Relaxed structures: HfNbZr2Ti4As4

In HfNbZr2Ti4As4, every Hf atom was replaced by Sc, V or Ta. Each began in the structure of HfNbZr2Ti4As4, and the atoms and the lattice relaxed within its symmetry.

ScNbZr2Ti4As4 (Amm2), relaxed in PBEsol:
{"group": "Amm2", "cell": {"a": 5.269, "b": 5.266, "c": 14.549}, "sites": [["As", "2a", 0, 0, 0.1904], ["As", "2a", 0, 0, 0.451], ["As", "2b", 0.5, 0, 0.6905], ["As", "2b", 0.5, 0, 0.9533], ["Nb", "2b", 0.5, 0, 0.145], ["Sc", "2a", 0, 0, 0.0005], ["Ti", "8f", 0.2499, 0.2497, 0.8204], ["Zr", "2a", 0, 0, 0.6432], ["Zr", "2b", 0.5, 0, 0.5007]]}

NbVZr2Ti4As4 (Amm2), spin-polarized, relaxed in PBEsol:
{"group": "Amm2", "cell": {"a": 5.245, "b": 5.235, "c": 14.261}, "sites": [["As", "2a", 0, 0, 0.1863], ["As", "2a", 0, 0, 0.4536], ["As", "2b", 0.5, 0, 0.6908], ["As", "2b", 0.5, 0, 0.956], ["Nb", "2b", 0.5, 0, 0.1446], ["Ti", "8f", 0.2492, 0.2499, 0.822], ["V", "2a", 0, 0, 0.9935], ["Zr", "2a", 0, 0, 0.6423], ["Zr", "2b", 0.5, 0, 0.5013]]}

TaNbZr2Ti4As4 (Amm2), relaxed in PBEsol:
{"group": "Amm2", "cell": {"a": 5.252, "b": 5.249, "c": 14.335}, "sites": [["As", "2a", 0, 0, 0.1882], ["As", "2a", 0, 0, 0.4524], ["As", "2b", 0.5, 0, 0.6906], ["As", "2b", 0.5, 0, 0.9543], ["Nb", "2b", 0.5, 0, 0.1445], ["Ta", "2a", 0, 0, 0.9974], ["Ti", "8f", 0.2498, 0.2498, 0.8216], ["Zr", "2a", 0, 0, 0.6418], ["Zr", "2b", 0.5, 0, 0.5009]]}
